Relaxed structures from a DFT study of an O vacancy in a stack of amorphous Al2O3 between Mo(110) electrodes with 6.2 more O per nm²

They can include metastable forms and reference structures, such as a clean host or a free molecule. Learned potentials proposed many of the starting structures, and made any amorphous part.

A periodic cell (Al66Mo80O112), relaxed in r2SCAN:
258
Lattice="10.3305 0 0 -0.961 10.8722 0 -0.2995 -0.2662 28.168" pbc="T T T"
Mo 1.622 2.463 0.026
Mo 9.377 2.979 0.036
Mo 8.796 5.838 0.046
Mo 0.963 7.83 0.005
Mo 6.867 1.143 0.138
Mo 4.254 1.703 0.143
Mo 6.519 3.842 0.071
Mo 4.073 4.514 0.053
Mo 1.065 5.297 0.102
Mo 3.417 9.963 0.085
Mo 0.828 10.642 0.136
Mo 3.561 7.25 0.204
Mo 2.935 0.743 2.248
Mo 7.943 2.041 2.246
Mo 2.671 3.47 2.208
Mo 7.691 4.803 2.214
Mo 2.416 6.175 2.244
Mo -0.226 6.903 2.241
Mo 7.453 7.543 2.192
Mo 4.834 8.194 2.214
Mo -0.455 9.584 2.156
Mo 7.263 10.199 2.155
Mo 5.578 -0.021 2.279
Mo 0.286 1.421 2.276
Mo 5.314 2.744 2.296
Mo 0.003 4.104 2.266
Mo 5.066 5.475 2.283
Mo 2.156 8.904 2.297
Mo 9.403 0.396 4.448
Mo 6.283 6.516 4.432
Mo 0.986 7.896 4.448
Mo 8.663 8.576 4.449
Mo 6.798 1.071 4.496
Mo 4.134 1.749 4.5
Mo 1.484 2.438 4.474
Mo 9.16 3.14 4.481
Mo 6.536 3.773 4.492
Mo 3.879 4.475 4.47
Mo 1.217 5.185 4.479
Mo 8.91 5.847 4.484
Mo 3.631 7.206 4.471
Mo 6.036 9.243 4.485
Mo 3.415 9.911 4.483
Mo 0.747 10.593 4.482
Mo 5.046 5.462 6.639
Mo 7.472 7.579 6.641
Mo 2.962 0.716 6.749
Mo 0.282 1.445 6.695
Mo 7.981 2.063 6.746
Mo 5.364 2.731 6.722
Mo 2.678 3.445 6.675
Mo 0.014 4.142 6.728
Mo 7.699 4.814 6.704
Mo 2.419 6.162 6.673
Mo -0.25 6.886 6.731
Mo 4.846 8.173 6.721
Mo 2.202 8.874 6.722
Mo -0.452 9.625 6.671
Mo 5.623 -0.01 6.819
Mo 7.246 10.257 6.756
Mo 8.802 5.988 8.784
Mo 6.139 6.24 8.763
Mo 0.965 8.011 8.825
Mo 9.661 0.519 8.909
Mo 4.17 1.675 8.89
Mo 1.559 2.407 8.938
Mo 9.189 3.348 8.945
Mo 3.923 4.289 8.876
Mo 1.326 5.157 8.868
Mo 8.75 8.794 8.92
Mo 0.933 10.556 8.934
Mo 6.656 3.615 8.998
Mo 3.558 7.151 9.049
Mo 6.07 8.88 8.955
Mo 3.499 9.755 9.004
Mo 6.836 1.043 9.063
O 7.476 7.417 10.053
O -0.32 5.039 10.177
O 4.582 5.765 10.236
O 1.724 6.704 10.243
O 7.054 10.436 10.207
O 5.05 0.414 10.274
O -0.064 2.204 10.33
O 2.298 3.935 10.277
O 2.64 1.431 10.491
O 4.556 8.529 10.53
O 6.51 4.202 11.096
Al 0.204 6.514 11.341
Al 3.755 0.318 11.592
Al 2.842 2.967 11.667
O 7.241 1.508 11.764
Al 5.234 5.203 11.776
Al 7.586 7.248 11.805
Al 8.158 0.052 11.945
Al -0.026 2.188 12.099
O 0.411 8.174 12.095
Al 7.352 3.137 12.193
O 8.902 6.213 12.222
O 9.897 0.466 12.305
O 5.917 6.798 12.318
O 8.004 8.916 12.314
O 4.114 1.912 12.357
Al 4.627 8.161 12.355
Al -0.389 9.792 12.397
O 1.33 10.415 12.38
O 9.075 3.396 12.604
O 3.736 4.488 12.596
O 3.752 9.912 12.631
O 0.898 5.516 12.7
O 3.108 7.271 12.673
Al 1.995 8.752 12.746
O 1.511 2.71 12.934
Al 2.541 5.695 13.28
Al 9.624 4.936 13.369
O 6.161 3.764 13.541
O 6.607 10.526 13.678
Al 4.786 2.633 13.751
Al 7.797 9.287 14.052
Al 4.814 10.429 14.069
O 5.066 8.565 14.16
O -0.8 9.598 14.262
O 8.254 5.338 14.537
O 1.742 8.525 14.474
O 5.697 1.362 14.553
Al 1.835 3.228 14.73
O 0.169 4.135 14.854
Al 6.918 4.344 15.03
O 2.352 5.09 14.983
O 3.534 2.542 15.055
O 7.435 7.926 15.085
O 8.145 2.905 15.306
O -0.129 6.945 15.449
Al 0.2 8.703 15.394
O 3.61 10.368 15.487
O 5.826 5.855 15.6
Al 8.489 6.635 15.619
Al 5.625 7.703 15.604
Al 2.81 8.898 15.788
Al 4.537 1.196 15.977
Al 0.883 5.57 16.058
O 1.015 2.298 16.209
Al 9.693 3.177 16.22
O 3.908 7.672 16.356
Al 7.238 2.197 16.612
O 6.252 3.675 16.697
O 1.36 9.288 16.727
O 9.184 9.065 17.007
O 6.118 0.952 17.052
O 6.325 9.023 17.058
O -0.374 4.695 17.192
Al 5.413 5.117 17.165
O 8.126 6.543 17.339
O 3.479 1.271 17.496
O 1.687 6.442 17.455
O 8.736 2.15 17.57
Al 1.759 1.695 17.672
Al 7.788 8.27 17.707
Al 3.505 6.741 17.798
O 3.789 4.829 17.858
Al 0.207 9.56 17.961
Al 5.678 10.384 17.966
O 5.406 6.622 18.125
O 1.159 0.306 18.589
Al 8.976 5.326 18.598
O 4.17 9.861 18.642
Al 4.165 0.447 18.915
O 1.705 2.95 18.943
Al 1.171 6.888 19.125
O 7.562 0.293 19.285
Al 8.472 1.911 19.308
Al 2.965 4.161 19.263
O 2.961 7.599 19.293
O 0.349 8.587 19.396
O 7.597 8.099 19.509
O 7.41 5.412 19.579
Al 6.307 6.772 19.625
O 9.339 3.787 19.682
O -0.466 6.428 19.651
O 5.119 1.328 20.009
O 2.07 5.496 20.02
O 2.181 10.326 19.957
O 7.144 2.766 20.148
Al 0.478 2.986 20.237
Al 3.394 9.081 20.242
O 9.956 1.393 20.279
Al 1.488 -0.169 20.427
Al 9.213 8.012 20.466
O 3.818 3.526 20.65
O 4.963 6.61 20.736
Al 6.509 0.383 20.829
Al 7.758 4.267 20.88
Al 5.462 2.807 21.039
Al 3.193 6.515 20.992
O 4.773 9.652 21.204
O -0.85 9.781 21.225
O 2.618 8.061 21.687
Al 9.536 0.484 21.845
O 1.918 0.838 21.766
O 1.119 3.559 21.806
O 6.155 4.413 21.807
O 6.962 10.553 21.911
O 6.152 1.581 22.178
O 8.867 4.744 22.206
O 9.032 7.556 22.212
Al 2.901 3.785 22.276
O 8.962 2.147 22.398
O 3.493 5.464 22.405
Al 5.34 5.913 22.46
Al 5.907 9.204 22.508
O 6.263 7.489 22.672
Al -0.351 3.53 22.852
O 3.702 2.496 23.147
Al 2.946 0.856 23.17
Al -1.02 9.136 23.22
Al 7.453 1.976 23.251
Al 8.899 6.132 23.285
Al 2.199 8.499 23.358
O -0.08 0.097 23.451
O 2.795 10.151 23.628
O 0.499 8.514 23.867
O 0.027 5.703 24.214
O 5.32 9.232 24.18
O 7.187 3.339 24.307
O 5.149 5.928 24.335
O 7.87 9.001 24.337
O 0.129 2.978 24.407
O 7.597 6.14 24.436
O 7.426 0.868 24.594
O 2.511 7.251 24.573
Al 6.561 7.669 24.596
O 2.2 1.296 24.724
O 2.567 4.268 24.737
Al 0.469 1.226 24.767
Al 4.071 10.243 24.969
Al 3.562 2.624 25.148
Al 6.449 4.794 25.074
Al 3.479 5.816 25.078
O 4.861 1.116 25.242
Al 0.69 7.187 25.206
Al 7.47 10.491 25.309
Al 0.84 4.393 25.352
Al 6.303 2.152 25.471
O 5.114 3.558 25.561
O 9.891 0.377 25.987
O 1.23 5.887 26.376
O -0.386 7.998 26.422
O 6.557 7.754 26.454
O 4.07 9.408 26.496
O 6.975 4.997 26.816
O 4.041 5.858 26.775
O 7.258 2.334 26.95
O 2.985 2.658 26.934
O 0.336 3.473 26.854
O 6.696 10.441 26.93
Mo 8.353 7.929 27.888
Mo 5.847 6.369 27.99
Mo 5.638 8.94 27.999
Mo 9.351 0.272 28.11

A periodic cell (Al66Mo80O112), relaxed in r2SCAN:
258
Lattice="10.3305 0 0 -0.961 10.8722 0 -0.2995 -0.2662 28.168" pbc="T T T"
Mo 1.626 2.446 0.015
Mo 9.388 2.969 0.027
Mo 6.515 3.823 0.017
Mo 8.811 5.82 0.035
Mo 0.986 7.801 -0.002
Mo 6.899 1.116 0.117
Mo 4.267 1.672 0.11
Mo 1.069 5.27 0.108
Mo 3.439 9.928 0.064
Mo 0.838 10.606 0.1
Mo 3.592 7.239 0.187
Mo -0.441 9.563 2.133
Mo 7.28 10.17 2.137
Mo 2.954 0.711 2.22
Mo 7.955 2.016 2.22
Mo 2.691 3.435 2.183
Mo 7.702 4.785 2.194
Mo 2.439 6.139 2.226
Mo -0.213 6.879 2.232
Mo 7.464 7.519 2.177
Mo 4.85 8.166 2.203
Mo 0.304 1.394 2.255
Mo 5.33 2.719 2.26
Mo 0.015 4.078 2.259
Mo 5.08 5.44 2.254
Mo 2.165 8.873 2.278
Mo 4.633 10.822 2.257
Mo 9.413 0.369 4.422
Mo 3.899 4.439 4.448
Mo 6.299 6.484 4.421
Mo 1.003 7.857 4.422
Mo 8.677 8.546 4.441
Mo 6.815 1.038 4.473
Mo 4.152 1.713 4.47
Mo 1.499 2.405 4.455
Mo 9.175 3.111 4.462
Mo 6.55 3.737 4.468
Mo 1.238 5.153 4.461
Mo 8.922 5.812 4.473
Mo 3.647 7.17 4.461
Mo 6.055 9.209 4.465
Mo 3.433 9.875 4.47
Mo 0.764 10.556 4.459
Mo 5.064 5.419 6.633
Mo 7.483 7.547 6.63
Mo -0.446 9.567 6.622
Mo 2.971 0.671 6.719
Mo 0.293 1.404 6.665
Mo 7.991 2.023 6.722
Mo 5.381 2.681 6.69
Mo 2.692 3.402 6.653
Mo 0.027 4.103 6.711
Mo 7.707 4.789 6.688
Mo 2.434 6.12 6.663
Mo -0.234 6.846 6.721
Mo 4.864 8.124 6.711
Mo 2.213 8.827 6.72
Mo 7.243 10.233 6.748
Mo 4.666 10.804 6.795
Mo 8.815 5.956 8.772
Mo 6.139 6.212 8.798
Mo 0.97 7.972 8.815
Mo 9.677 0.484 8.875
Mo 4.207 1.623 8.865
Mo 1.572 2.36 8.898
Mo 9.214 3.311 8.911
Mo 6.637 3.579 8.937
Mo 3.94 4.262 8.853
Mo 1.337 5.123 8.861
Mo 8.741 8.76 8.909
Mo 0.895 10.532 8.883
Mo 6.034 8.8 8.956
Mo 3.541 9.696 8.978
Mo 3.564 7.095 9.072
Mo 6.869 1.097 9.166
O -0.311 4.992 10.139
O 7.487 7.393 10.058
O 7.149 10.299 10.144
O 2.621 1.119 10.218
O 1.717 6.668 10.246
O 5.014 0.345 10.276
O -0.05 2.158 10.286
O 2.31 3.852 10.252
O 4.583 5.694 10.267
O 4.533 8.485 10.549
O 6.509 4.183 10.976
Al 0.224 6.525 11.387
O 7.284 1.446 11.484
Al 3.703 0.358 11.604
Al 2.722 3.233 11.818
Al 5.278 5.148 11.844
Al 7.583 7.24 11.831
Al 8.167 -0.045 11.893
O 3.993 2.053 12.148
Al -0.091 2.156 12.06
Al 7.298 3.068 12.076
O 0.437 8.191 12.129
O 8.912 6.193 12.166
O 9.877 0.433 12.259
O 5.91 6.778 12.319
O 8.004 8.906 12.326
Al 4.604 8.14 12.415
O 1.29 10.459 12.38
O 8.989 3.344 12.54
Al -0.4 9.783 12.492
O 3.669 4.576 12.645
O 3.684 9.911 12.644
O 0.882 5.478 12.698
O 3.062 7.299 12.74
Al 2.007 8.822 12.835
O 1.399 2.719 12.886
O 6.073 3.797 13.337
Al 9.553 4.883 13.367
Al 2.474 5.761 13.396
Al 4.671 2.658 13.647
O 6.572 10.527 13.595
Al 7.753 9.293 14.085
Al 4.784 10.441 14.101
O 5.055 8.571 14.175
O 5.584 1.344 14.291
O -0.831 9.6 14.295
O 8.149 5.314 14.442
O 1.749 8.668 14.559
O 3.359 2.481 14.844
Al 1.707 3.203 14.751
O 0.054 4.049 14.794
Al 6.781 4.27 14.956
O 2.239 5.068 15.021
O 7.404 7.89 15.04
O 7.972 2.977 15.444
O -0.177 6.942 15.425
Al 0.172 8.717 15.488
Al 8.418 6.564 15.605
O 3.735 10.502 15.638
O 5.863 5.77 15.665
Al 5.623 7.677 15.668
Al 4.617 1.517 15.93
Al 2.855 9.033 15.895
O 5.531 3.25 16.144
Al 0.811 5.578 16.113
O 0.969 2.31 16.218
Al 9.593 3.156 16.253
O 3.9 7.695 16.345
O 1.381 9.292 16.821
Al 7.103 2.468 16.93
O 6.336 9.128 16.98
O 9.222 9.11 17.002
O -0.445 4.718 17.137
Al 5.583 4.904 17.26
O 8.084 6.652 17.32
O 1.721 6.397 17.44
O 3.49 1.394 17.456
O 8.83 2.112 17.599
Al 1.741 1.72 17.673
Al 7.769 8.36 17.68
O 7.135 4.17 17.772
Al 3.577 6.68 17.766
Al 5.713 10.64 17.779
O 3.865 4.801 17.919
Al 0.209 9.583 18.026
O 5.436 6.618 18.1
Al 8.679 5.237 18.481
O 4.231 9.968 18.535
O 1.169 0.335 18.63
Al 4.18 0.509 18.836
O 1.685 2.99 18.934
Al 1.136 6.838 19.071
O 7.572 0.344 19.277
Al 8.495 1.949 19.325
Al 2.968 4.168 19.264
O 2.977 7.592 19.252
O -0.527 6.4 19.468
O 7.576 8.202 19.481
O 0.342 8.591 19.462
Al 6.277 6.861 19.618
O 9.274 3.805 19.704
O 7.453 5.636 19.882
O 2.214 10.347 19.874
O 5.123 1.38 19.959
O 2.05 5.5 20.035
Al 3.432 9.107 20.113
Al 0.445 3.051 20.198
O -0.359 1.439 20.332
O 7.181 2.736 20.304
Al 9.173 7.894 20.386
Al 0.573 10.662 20.459
O 3.805 3.519 20.667
O 4.932 6.639 20.745
Al 6.498 0.401 20.765
Al 7.754 4.3 20.939
Al 5.465 2.809 21.044
Al 3.163 6.559 20.973
O 4.779 9.648 21.134
O -0.854 9.8 21.281
O 2.615 8.106 21.67
Al 9.514 0.485 21.834
O 2.006 0.76 21.815
O 1.113 3.533 21.801
O 6.118 4.392 21.864
O 6.931 10.574 21.924
O 6.036 1.521 22.203
Al 2.897 3.796 22.225
O 9.069 7.525 22.179
O 8.882 4.708 22.283
O 3.45 5.489 22.416
Al 5.322 5.917 22.423
O 8.928 2.107 22.466
Al 5.88 9.204 22.455
O 6.265 7.493 22.672
Al -0.354 3.46 22.834
Al -0.992 9.147 23.131
Al 3 0.869 23.211
Al 7.38 1.925 23.222
O 3.665 2.566 23.225
Al 8.925 6.136 23.287
Al 2.215 8.532 23.334
O -0.116 0.116 23.479
O 2.844 10.163 23.666
O 0.514 8.558 23.864
O 5.356 9.229 24.168
O 7.108 3.303 24.296
O 0.036 5.78 24.284
O 5.154 5.897 24.32
O 7.926 8.984 24.327
O 0.154 3.016 24.418
O 7.609 6.137 24.437
O 7.386 0.846 24.61
O 2.516 7.295 24.595
Al 6.602 7.688 24.551
Al 0.481 1.249 24.745
O 2.21 1.296 24.761
O 2.567 4.319 24.857
Al 6.457 4.797 25.049
Al 3.498 5.857 25.039
Al 4.132 10.264 24.953
Al 3.541 2.661 25.162
Al 0.697 7.261 25.206
Al 7.524 10.498 25.244
O 4.848 1.13 25.296
Al 0.829 4.451 25.357
Al 6.304 2.146 25.479
O 5.124 3.567 25.711
O 9.902 0.422 25.995
O 6.583 7.743 26.447
O 1.196 5.973 26.457
O -0.366 8.083 26.455
O 4.13 9.437 26.5
O 7.022 4.994 26.808
O 4.06 5.888 26.758
O 7.295 2.315 26.943
O 0.346 3.489 26.857
O 6.755 10.414 26.908
O 2.972 2.644 26.958
Mo 8.379 7.931 27.881
Mo 5.876 6.369 27.967
Mo 5.675 8.935 27.977
Mo 9.371 0.266 28.078
Mo 3.806 4.248 28.163

A periodic cell (Al66Mo80O112), relaxed in r2SCAN:
258
Lattice="10.3305 0 0 -0.961 10.8722 0 -0.2995 -0.2662 28.168" pbc="T T T"
Mo 1.624 2.446 0.016
Mo 9.387 2.97 0.027
Mo 6.51 3.821 0.011
Mo 8.809 5.82 0.037
Mo 0.985 7.801 -0.002
Mo 6.898 1.116 0.116
Mo 4.265 1.671 0.112
Mo 1.067 5.271 0.108
Mo 3.438 9.929 0.063
Mo 0.836 10.607 0.1
Mo 3.589 7.24 0.189
Mo -0.442 9.563 2.133
Mo 7.278 10.17 2.137
Mo 2.952 0.711 2.222
Mo 7.953 2.017 2.22
Mo 2.688 3.435 2.183
Mo 7.7 4.786 2.193
Mo 2.436 6.14 2.227
Mo -0.215 6.88 2.233
Mo 7.461 7.518 2.177
Mo 4.848 8.166 2.203
Mo 0.302 1.394 2.255
Mo 5.328 2.719 2.259
Mo 0.013 4.078 2.259
Mo 5.078 5.439 2.253
Mo 2.163 8.873 2.279
Mo 4.631 10.821 2.257
Mo 9.411 0.368 4.422
Mo 3.897 4.438 4.448
Mo 6.297 6.484 4.421
Mo 1.001 7.856 4.423
Mo 8.675 8.546 4.441
Mo 6.813 1.038 4.473
Mo 4.15 1.712 4.471
Mo 1.497 2.404 4.455
Mo 9.173 3.111 4.462
Mo 6.548 3.737 4.467
Mo 1.236 5.153 4.462
Mo 8.919 5.812 4.473
Mo 3.645 7.169 4.461
Mo 6.053 9.209 4.465
Mo 3.431 9.874 4.471
Mo 0.762 10.556 4.46
Mo 5.062 5.418 6.634
Mo 7.481 7.547 6.63
Mo -0.449 9.567 6.624
Mo 2.969 0.67 6.72
Mo 0.291 1.404 6.665
Mo 7.989 2.023 6.722
Mo 5.379 2.681 6.691
Mo 2.691 3.401 6.654
Mo 0.025 4.103 6.712
Mo 7.705 4.789 6.688
Mo 2.433 6.12 6.664
Mo -0.236 6.846 6.722
Mo 4.862 8.123 6.711
Mo 2.211 8.827 6.721
Mo 7.241 10.233 6.748
Mo 4.665 10.804 6.795
Mo 8.813 5.956 8.773
Mo 6.138 6.211 8.798
Mo 0.968 7.971 8.815
Mo 9.678 0.486 8.875
Mo 4.205 1.622 8.865
Mo 1.572 2.36 8.898
Mo 9.213 3.312 8.912
Mo 6.635 3.578 8.938
Mo 3.939 4.26 8.854
Mo 1.336 5.122 8.861
Mo 8.737 8.762 8.911
Mo 0.892 10.532 8.884
Mo 6.031 8.799 8.956
Mo 3.539 9.695 8.979
Mo 3.563 7.094 9.073
Mo 6.867 1.096 9.164
O -0.313 4.992 10.138
O 7.485 7.393 10.058
O 7.152 10.297 10.143
O 2.621 1.118 10.219
O 1.716 6.667 10.246
O 5.013 0.345 10.276
O -0.051 2.159 10.287
O 2.309 3.852 10.252
O 4.582 5.694 10.267
O 4.532 8.485 10.55
O 6.507 4.181 10.976
Al 0.223 6.526 11.388
O 7.284 1.445 11.484
Al 3.703 0.359 11.605
Al 2.722 3.234 11.819
Al 5.277 5.147 11.844
Al 7.582 7.24 11.832
Al 8.166 -0.046 11.893
O 3.993 2.054 12.15
Al -0.091 2.156 12.061
Al 7.298 3.067 12.077
O 0.437 8.191 12.13
O 8.911 6.193 12.166
O 9.876 0.433 12.259
O 5.909 6.779 12.319
O 8.005 8.906 12.327
Al 4.603 8.141 12.416
O 1.289 10.459 12.38
O 8.989 3.344 12.541
Al -0.402 9.783 12.493
O 3.669 4.577 12.643
O 3.684 9.912 12.646
O 0.881 5.479 12.698
O 3.061 7.3 12.74
Al 2.006 8.823 12.837
O 1.398 2.72 12.887
O 6.074 3.797 13.338
Al 9.553 4.884 13.368
Al 2.474 5.762 13.394
Al 4.673 2.658 13.649
O 6.571 10.526 13.596
Al 7.752 9.293 14.087
Al 4.783 10.441 14.103
O 5.055 8.57 14.176
O 5.585 1.344 14.292
O -0.832 9.6 14.296
O 8.148 5.315 14.444
O 1.749 8.671 14.561
O 3.36 2.482 14.845
Al 1.709 3.205 14.75
O 0.055 4.055 14.796
Al 6.781 4.27 14.957
O 2.24 5.069 15.019
O 7.402 7.891 15.043
O 7.973 2.975 15.443
O -0.178 6.944 15.426
Al 0.172 8.72 15.492
Al 8.418 6.565 15.607
O 3.738 10.501 15.641
O 5.863 5.769 15.665
Al 5.622 7.676 15.669
Al 4.619 1.515 15.932
Al 2.856 9.034 15.898
O 5.532 3.249 16.144
Al 0.809 5.576 16.11
O 0.968 2.312 16.215
Al 9.592 3.157 16.253
O 3.899 7.694 16.346
O 1.382 9.293 16.823
Al 7.103 2.466 16.93
O 6.333 9.126 16.984
O 9.223 9.114 17.002
O -0.446 4.717 17.138
Al 5.583 4.901 17.259
O 8.086 6.653 17.323
O 1.721 6.392 17.438
O 3.488 1.394 17.456
O 8.831 2.111 17.599
Al 1.738 1.722 17.668
Al 7.77 8.363 17.681
O 7.137 4.169 17.77
Al 3.576 6.679 17.767
Al 5.706 10.638 17.778
O 3.865 4.798 17.918
Al 0.212 9.578 18.032
O 5.435 6.615 18.099
Al 8.675 5.231 18.481
O 4.222 9.968 18.537
O 1.163 0.336 18.623
Al 4.172 0.508 18.837
O 1.685 2.987 18.935
Al 1.129 6.828 19.067
O 7.57 0.342 19.277
Al 8.496 1.946 19.325
Al 2.97 4.165 19.262
O 2.976 7.591 19.253
O 0.336 8.563 19.446
O -0.529 6.376 19.477
O 7.578 8.198 19.483
Al 6.276 6.86 19.616
O 9.27 3.792 19.705
O 7.448 5.63 19.881
O 2.194 10.351 19.875
O 5.116 1.377 19.961
O 2.052 5.495 20.032
Al 3.415 9.109 20.117
Al 0.447 3.055 20.2
O -0.345 1.433 20.336
O 7.177 2.732 20.303
Al 9.177 7.88 20.379
Al 1.518 -0.155 20.461
O 3.803 3.517 20.668
O 4.933 6.636 20.745
Al 6.493 0.398 20.763
Al 7.749 4.296 20.939
Al 5.462 2.805 21.044
Al 3.163 6.559 20.969
O 4.77 9.648 21.135
O -0.84 9.81 21.28
O 2.613 8.106 21.669
Al 9.507 0.483 21.837
O 2.014 0.796 21.819
O 1.109 3.541 21.803
O 6.115 4.388 21.865
O 6.929 10.568 21.922
O 6.034 1.517 22.204
Al 2.895 3.797 22.225
O 9.068 7.527 22.176
O 8.877 4.708 22.284
O 3.447 5.491 22.414
Al 5.319 5.913 22.423
O 8.923 2.108 22.462
Al 5.875 9.2 22.452
O 6.261 7.49 22.675
Al -0.358 3.46 22.834
Al -0.989 9.149 23.124
Al 3.008 0.878 23.215
Al 7.375 1.928 23.221
O 3.671 2.576 23.232
Al 8.923 6.138 23.286
Al 2.212 8.533 23.332
O -0.116 0.119 23.478
O 2.841 10.165 23.665
O 0.512 8.559 23.864
O 5.356 9.23 24.167
O 7.101 3.303 24.296
O 0.033 5.781 24.284
O 5.149 5.888 24.32
O 7.929 8.985 24.325
O 0.151 3.016 24.417
O 7.607 6.138 24.437
O 7.391 0.848 24.609
O 2.515 7.297 24.595
Al 6.605 7.692 24.55
Al 0.483 1.25 24.746
O 2.212 1.3 24.763
O 2.566 4.32 24.863
Al 3.495 5.859 25.041
Al 4.131 10.263 24.952
Al 6.456 4.798 25.052
Al 3.541 2.665 25.168
Al 0.695 7.263 25.206
Al 7.527 10.499 25.242
O 4.85 1.131 25.29
Al 0.826 4.452 25.357
Al 6.305 2.143 25.481
O 5.128 3.565 25.729
O 9.905 0.421 25.996
O 6.583 7.745 26.447
O 1.193 5.974 26.456
O -0.368 8.084 26.456
O 4.128 9.438 26.499
O 7.024 4.995 26.809
O 4.059 5.891 26.758
O 7.299 2.314 26.943
O 0.344 3.489 26.857
O 6.756 10.414 26.907
O 2.971 2.643 26.961
Mo 8.379 7.933 27.883
Mo 5.876 6.371 27.966
Mo 5.675 8.936 27.977
Mo 9.369 0.266 28.078
Mo 3.801 4.251 28.164
